Relaxed surfaces of Tm2Ge2O7 (Fd-3m)

Miller indices refer to the conventional cell with roughly a = 9.8 Å. A slab's termination, or an adsorbate's site, needn't be the most stable one. Unless it was free, the lattice is the bulk crystal's, which may come from another functional.

A (110) slab with OH added as an adsorbate (12 Ge, 1 H, 43 O and 12 Tm atoms, net moment 1 μB), relaxed in r2SCAN with the first 46 atoms held:
68
Lattice="6.9415 0 0 0 9.8167 0 0 0 25.7122" pbc="T T F"
Tm 5.206 1.994 6.465
O 0.166 1.3 6.697
O 3.305 1.3 6.697
O 3.731 8.498 6.707
O 6.681 8.498 6.707
Ge 5.206 7.731 6.925
O 5.206 6.103 7.466
O 5.206 3.542 7.923
Ge 0.094 0.107 7.994
Ge 3.377 0.107 7.994
O 1.735 6.091 8.095
O 5.206 0.673 8.227
O 1.735 3.396 8.198
Tm 0.088 4.824 8.327
Tm 3.383 4.824 8.327
O 1.735 9.216 8.273
O 3.815 8.542 9.446
O 6.597 8.542 9.446
O 0.312 1.258 9.562
O 3.159 1.258 9.562
Tm 1.735 7.496 9.666
Tm 5.206 2.401 9.812
Ge 1.735 2.478 9.8
Ge 5.206 7.467 10.004
O 3.863 6.157 10.147
O 6.549 6.157 10.147
O 0.281 3.69 10.229
O 3.19 3.69 10.229
Tm 0.077 0.118 11.606
Tm 3.394 0.118 11.606
O 5.206 1.252 11.606
O 1.735 1.741 11.606
O 5.206 4.202 11.606
Ge 3.477 4.925 11.606
Ge 6.935 4.925 11.606
O 1.735 5.671 11.606
O 5.206 8.264 11.606
O 1.735 8.587 11.606
O 0.281 3.69 12.983
O 3.19 3.69 12.983
O 3.863 6.157 13.065
O 6.549 6.157 13.065
Ge 5.206 7.467 13.208
Tm 5.206 2.401 13.4
Ge 1.735 2.478 13.412
Tm 1.735 7.496 13.546
O 0.312 1.276 13.669
O 3.163 1.269 13.659
O 3.814 8.601 13.694
O 6.616 8.59 13.68
Tm 0.057 4.888 14.861
Tm 3.396 4.875 14.863
O 1.732 9.203 14.924
O 5.24 0.726 14.977
O 1.702 3.391 15.029
Ge 0.055 0.008 15.087
O 1.733 6.101 15.128
Ge 3.401 0.038 15.19
O 5.205 3.578 15.347
O 5.23 6.416 15.272
O 3.288 1.323 16.451
Ge 5.21 7.635 16.547
O 3.773 8.563 16.47
O 6.607 8.688 16.5
O 0.262 1.192 16.56
Tm 5.14 1.976 16.719
O 5.324 6.594 17.987
H 5.668 7.081 18.741

A (110) slab with OH added as an adsorbate (12 Ge, 1 H, 43 O and 12 Tm atoms, net moment 1 μB), relaxed in r2SCAN with the first 46 atoms held:
68
Lattice="6.9415 0 0 0 9.8167 0 0 0 25.7122" pbc="T T F"
Tm 5.206 1.994 6.465
O 0.166 1.3 6.697
O 3.305 1.3 6.697
O 3.731 8.498 6.707
O 6.681 8.498 6.707
Ge 5.206 7.731 6.925
O 5.206 6.103 7.466
O 5.206 3.542 7.923
Ge 0.094 0.107 7.994
Ge 3.377 0.107 7.994
O 1.735 6.091 8.095
O 5.206 0.673 8.227
O 1.735 3.396 8.198
Tm 0.088 4.824 8.327
Tm 3.383 4.824 8.327
O 1.735 9.216 8.273
O 3.815 8.542 9.446
O 6.597 8.542 9.446
O 0.312 1.258 9.562
O 3.159 1.258 9.562
Tm 1.735 7.496 9.666
Tm 5.206 2.401 9.812
Ge 1.735 2.478 9.8
Ge 5.206 7.467 10.004
O 3.863 6.157 10.147
O 6.549 6.157 10.147
O 0.281 3.69 10.229
O 3.19 3.69 10.229
Tm 0.077 0.118 11.606
Tm 3.394 0.118 11.606
O 5.206 1.252 11.606
O 1.735 1.741 11.606
O 5.206 4.202 11.606
Ge 3.477 4.925 11.606
Ge 6.935 4.925 11.606
O 1.735 5.671 11.606
O 5.206 8.264 11.606
O 1.735 8.587 11.606
O 0.281 3.69 12.983
O 3.19 3.69 12.983
O 3.863 6.157 13.065
O 6.549 6.157 13.065
Ge 5.206 7.467 13.208
Tm 5.206 2.401 13.4
Ge 1.735 2.478 13.412
Tm 1.735 7.496 13.546
O 3.128 1.208 13.64
O 6.639 8.651 13.573
O 0.298 1.271 13.664
O 4.04 8.259 14.301
Tm 3.385 4.844 14.894
O 5.111 0.791 15.017
O 1.783 9.252 14.954
Ge 0.023 0.019 15.15
O 1.772 3.297 15.074
O 1.711 6.083 15.091
O 5.161 3.583 15.156
Tm 6.927 4.882 15.229
Ge 3.278 0.387 15.373
O 4.876 6.152 15.92
Ge 4.801 7.887 16.043
O 6.457 8.339 16.11
O 0.194 1.137 16.505
O 3.162 1.834 16.453
Tm 5.445 2.206 16.773
O 3.751 9.056 16.785
O 6.771 3.925 17.23
H 0.669 3.539 17.502

A (110) slab (12 Ge, 42 O and 12 Tm atoms), relaxed in r2SCAN with the first 46 atoms held:
66
Lattice="6.9415 0 0 0 9.8167 0 0 0 25.7122" pbc="T T F"
Tm 5.206 1.994 6.465
O 0.166 1.3 6.697
O 3.305 1.3 6.697
O 3.731 8.498 6.707
O 6.681 8.498 6.707
Ge 5.206 7.731 6.925
O 5.206 6.103 7.466
O 5.206 3.542 7.923
Ge 0.094 0.107 7.994
Ge 3.377 0.107 7.994
O 1.735 6.091 8.095
O 5.206 0.673 8.227
O 1.735 3.396 8.198
Tm 0.088 4.824 8.327
Tm 3.383 4.824 8.327
O 1.735 9.216 8.273
O 3.815 8.542 9.446
O 6.597 8.542 9.446
O 0.312 1.258 9.562
O 3.159 1.258 9.562
Tm 1.735 7.496 9.666
Tm 5.206 2.401 9.812
Ge 1.735 2.478 9.8
Ge 5.206 7.467 10.004
O 3.863 6.157 10.147
O 6.549 6.157 10.147
O 0.281 3.69 10.229
O 3.19 3.69 10.229
Tm 0.077 0.118 11.606
Tm 3.394 0.118 11.606
O 5.206 1.252 11.606
O 1.735 1.741 11.606
O 5.206 4.202 11.606
Ge 3.477 4.925 11.606
Ge 6.935 4.925 11.606
O 1.735 5.671 11.606
O 5.206 8.264 11.606
O 1.735 8.587 11.606
O 0.281 3.69 12.983
O 3.19 3.69 12.983
O 3.863 6.157 13.065
O 6.549 6.157 13.065
Ge 5.206 7.467 13.208
Tm 5.206 2.401 13.4
Ge 1.735 2.478 13.412
Tm 1.735 7.496 13.546
O 0.314 1.258 13.651
O 3.161 1.259 13.651
O 3.813 8.547 13.756
O 6.593 8.536 13.779
Tm 0.09 4.822 14.885
Tm 3.384 4.826 14.884
O 1.734 9.216 14.94
O 5.21 0.674 14.986
O 1.739 3.395 15.014
O 1.734 6.091 15.118
Ge 0.098 0.114 15.224
Ge 3.381 0.099 15.214
O 5.202 3.542 15.289
O 5.223 6.103 15.747
Ge 5.222 7.73 16.285
O 0.169 1.312 16.516
O 3.308 1.284 16.519
O 3.737 8.48 16.485
O 6.685 8.514 16.524
Tm 5.204 1.995 16.748

A (110) slab (12 Ge, 42 O and 12 Tm atoms), relaxed in HSE06+D4 with the first 46 atoms held:
66
Lattice="6.9415 0 0 0 9.8167 0 0 0 25.7122" pbc="T T F"
Tm 5.206 1.994 6.465
O 0.166 1.3 6.697
O 3.305 1.3 6.697
O 3.731 8.498 6.707
O 6.681 8.498 6.707
Ge 5.206 7.731 6.925
O 5.206 6.103 7.466
O 5.206 3.542 7.923
Ge 0.094 0.107 7.994
Ge 3.377 0.107 7.994
O 1.735 6.091 8.095
O 5.206 0.673 8.227
O 1.735 3.396 8.198
Tm 0.088 4.824 8.327
Tm 3.383 4.824 8.327
O 1.735 9.216 8.273
O 3.815 8.542 9.446
O 6.597 8.542 9.446
O 0.312 1.258 9.562
O 3.159 1.258 9.562
Tm 1.735 7.496 9.666
Tm 5.206 2.401 9.812
Ge 1.735 2.478 9.8
Ge 5.206 7.467 10.004
O 3.863 6.157 10.147
O 6.549 6.157 10.147
O 0.281 3.69 10.229
O 3.19 3.69 10.229
Tm 0.077 0.118 11.606
Tm 3.394 0.118 11.606
O 5.206 1.252 11.606
O 1.735 1.741 11.606
O 5.206 4.202 11.606
Ge 3.477 4.925 11.606
Ge 6.935 4.925 11.606
O 1.735 5.671 11.606
O 5.206 8.264 11.606
O 1.735 8.587 11.606
O 0.281 3.69 12.983
O 3.19 3.69 12.983
O 3.863 6.157 13.065
O 6.549 6.157 13.065
Ge 5.206 7.467 13.208
Tm 5.206 2.401 13.4
Ge 1.735 2.478 13.412
Tm 1.735 7.496 13.546
O 0.313 1.261 13.642
O 3.158 1.261 13.642
O 3.819 8.536 13.765
O 6.593 8.536 13.765
Tm 0.091 4.824 14.867
Tm 3.38 4.824 14.867
O 1.735 9.227 14.916
O 5.206 0.67 14.965
O 1.735 3.4 15
O 1.735 6.083 15.097
Ge 0.095 0.109 15.197
Ge 3.376 0.109 15.197
O 5.206 3.546 15.275
O 5.206 6.131 15.697
Ge 5.206 7.748 16.248
O 0.159 1.3 16.491
O 3.312 1.3 16.491
O 3.736 8.507 16.481
O 6.676 8.507 16.481
Tm 5.206 1.99 16.719

A (110) slab with OH added as an adsorbate (12 Ge, 1 H, 43 O and 12 Tm atoms, net moment 1 μB), relaxed in HSE06+D4 with the first 46 atoms held:
68
Lattice="6.9415 0 0 0 9.8167 0 0 0 25.7122" pbc="T T F"
Tm 5.206 1.994 6.465
O 0.166 1.3 6.697
O 3.305 1.3 6.697
O 3.731 8.498 6.707
O 6.681 8.498 6.707
Ge 5.206 7.731 6.925
O 5.206 6.103 7.466
O 5.206 3.542 7.923
Ge 0.094 0.107 7.994
Ge 3.377 0.107 7.994
O 1.735 6.091 8.095
O 5.206 0.673 8.227
O 1.735 3.396 8.198
Tm 0.088 4.824 8.327
Tm 3.383 4.824 8.327
O 1.735 9.216 8.273
O 3.815 8.542 9.446
O 6.597 8.542 9.446
O 0.312 1.258 9.562
O 3.159 1.258 9.562
Tm 1.735 7.496 9.666
Tm 5.206 2.401 9.812
Ge 1.735 2.478 9.8
Ge 5.206 7.467 10.004
O 3.863 6.157 10.147
O 6.549 6.157 10.147
O 0.281 3.69 10.229
O 3.19 3.69 10.229
Tm 0.077 0.118 11.606
Tm 3.394 0.118 11.606
O 5.206 1.252 11.606
O 1.735 1.741 11.606
O 5.206 4.202 11.606
Ge 3.477 4.925 11.606
Ge 6.935 4.925 11.606
O 1.735 5.671 11.606
O 5.206 8.264 11.606
O 1.735 8.587 11.606
O 0.281 3.69 12.983
O 3.19 3.69 12.983
O 3.863 6.157 13.065
O 6.549 6.157 13.065
Ge 5.206 7.467 13.208
Tm 5.206 2.401 13.4
Ge 1.735 2.478 13.412
Tm 1.735 7.496 13.546
O 0.313 1.279 13.665
O 3.163 1.27 13.651
O 3.817 8.602 13.684
O 6.614 8.589 13.666
Tm 0.061 4.885 14.844
Tm 3.39 4.872 14.844
O 1.729 9.211 14.898
O 5.244 0.73 14.961
O 1.704 3.398 15.011
Ge 0.051 0.001 15.058
O 1.732 6.095 15.108
Ge 3.398 0.036 15.163
O 5.234 6.429 15.238
O 5.204 3.576 15.336
O 3.287 1.313 16.425
O 3.776 8.561 16.428
Ge 5.214 7.644 16.511
O 6.59 8.707 16.471
O 0.269 1.186 16.552
Tm 5.12 1.971 16.692
O 5.33 6.609 17.952
H 5.679 7.088 18.706
